Relaxed structures: P63/mmc BN(0001) on P-3m1 CaCd2As2(0001)

3 cells of BN(0001) on 1 of CaCd2As2(0001), with [01-10] along [11-20]; the film is strained by +1.5% and +1.5% in the plane and +0.6% along its normal. The learned potential PET-MAD placed the film on the substrate, for up to three pairs of terminations. DFT then relaxed up to 6 Å on each side of the interface, with the rest of the substrate held and the rest of the film rigid, and the same atoms of each slab alone.

The interface (8 As, 18 B, 4 Ca, 8 Cd and 18 N atoms), relaxed in r2SCAN+rVV10:
56
Lattice="4.3977 0 0 -2.1988 3.8085 0 0 0 60.48" pbc="T T F"
Cd 2.197 1.271 7.233
As -0.004 2.54 7.803
Ca 0.002 0.005 9.607
As 2.198 1.27 11.288
Cd 0 2.539 12.2
Cd 2.199 1.27 14.106
As 0 2.539 15.044
Ca 0 0 16.731
As 2.199 1.27 18.417
Cd 0 2.539 19.355
Cd 2.199 1.27 21.261
As 0 2.539 22.199
Ca 0 0 23.886
As 2.199 1.27 25.572
Cd 0 2.539 26.51
Cd 2.199 1.27 28.416
As 0.003 2.536 29.341
Ca 2.196 3.807 31.027
As 2.189 1.269 32.818
Cd -0.007 2.537 33.453
B 3.636 1.252 36.525
N -0.024 2.526 36.491
B 1.448 2.524 36.525
B -0.758 3.801 36.525
N 2.175 3.795 36.527
N 2.175 1.256 36.567
N 1.43 0.012 39.827
B 4.362 0.012 39.827
B 2.163 1.281 39.826
N 3.629 1.281 39.827
B -0.036 2.551 39.828
N 1.43 2.551 39.826
B 1.421 0.013 43.096
N 4.353 0.013 43.096
N 2.154 1.282 43.096
B 3.62 1.282 43.096
N -0.045 2.552 43.096
B 1.421 2.552 43.096
N 1.421 0.013 46.35
B 4.353 0.013 46.35
B 2.154 1.282 46.35
N 3.62 1.282 46.35
B -0.045 2.552 46.35
N 1.421 2.552 46.35
B 1.425 0.002 49.737
N 4.357 0.002 49.737
N 2.158 1.271 49.737
B 3.624 1.272 49.737
N -0.041 2.541 49.737
B 1.425 2.541 49.737
N 1.432 0.008 53.098
B 4.364 0.008 53.096
B 2.165 1.278 53.096
N 3.631 1.278 53.098
B -0.034 2.547 53.096
N 1.432 2.547 53.098

The slab of P-3m1 CaCd2As2(0001) alone (8 As, 4 Ca and 8 Cd atoms), relaxed in r2SCAN+rVV10:
20
Lattice="4.3977 0 0 -2.1988 3.8085 0 0 0 40.32" pbc="T T F"
Cd 2.197 1.271 7.084
As -0.004 2.54 7.654
Ca 0.002 0.005 9.457
As 2.198 1.27 11.139
Cd 0 2.539 12.05
Cd 2.199 1.27 13.957
As 0 2.539 14.895
Ca 0 0 16.581
As 2.199 1.27 18.268
Cd 0 2.539 19.205
Cd 2.199 1.27 21.112
As 0 2.539 22.049
Ca 0 0 23.736
As 2.199 1.27 25.423
Cd 0 2.539 26.36
Cd 2.199 1.27 28.267
As -0.002 2.539 29.179
Ca 2.197 3.808 30.858
As 2.195 1.266 32.664
Cd -0.004 2.535 33.236

The strained slab of P63/mmc BN(0001) alone (18 B and 18 N atoms), relaxed in r2SCAN+rVV10:
36
Lattice="4.3977 0 0 -2.1988 3.8085 0 0 0 30.24" pbc="T T F"
B 1.433 0.018 6.746
N 4.364 0.019 6.745
N 2.166 1.288 6.745
B 3.632 1.288 6.746
N -0.033 2.558 6.745
B 1.433 2.558 6.745
N 1.422 0.024 10.102
B 4.354 0.024 10.102
B 2.155 1.294 10.102
N 3.621 1.293 10.102
B -0.044 2.563 10.102
N 1.422 2.563 10.103
B 1.42 0.027 13.493
N 4.351 0.027 13.493
N 2.152 1.296 13.493
B 3.618 1.296 13.493
N -0.046 2.566 13.493
B 1.42 2.566 13.493
N 1.42 0.027 16.748
B 4.351 0.027 16.748
B 2.152 1.296 16.748
N 3.618 1.296 16.748
B -0.046 2.566 16.748
N 1.42 2.566 16.748
B 1.424 0.016 20.135
N 4.355 0.016 20.135
N 2.157 1.285 20.135
B 3.623 1.286 20.135
N -0.042 2.555 20.135
B 1.424 2.555 20.135
N 1.43 0.022 23.495
B 4.362 0.022 23.494
B 2.163 1.292 23.494
N 3.629 1.292 23.495
B -0.035 2.561 23.494
N 1.43 2.561 23.495
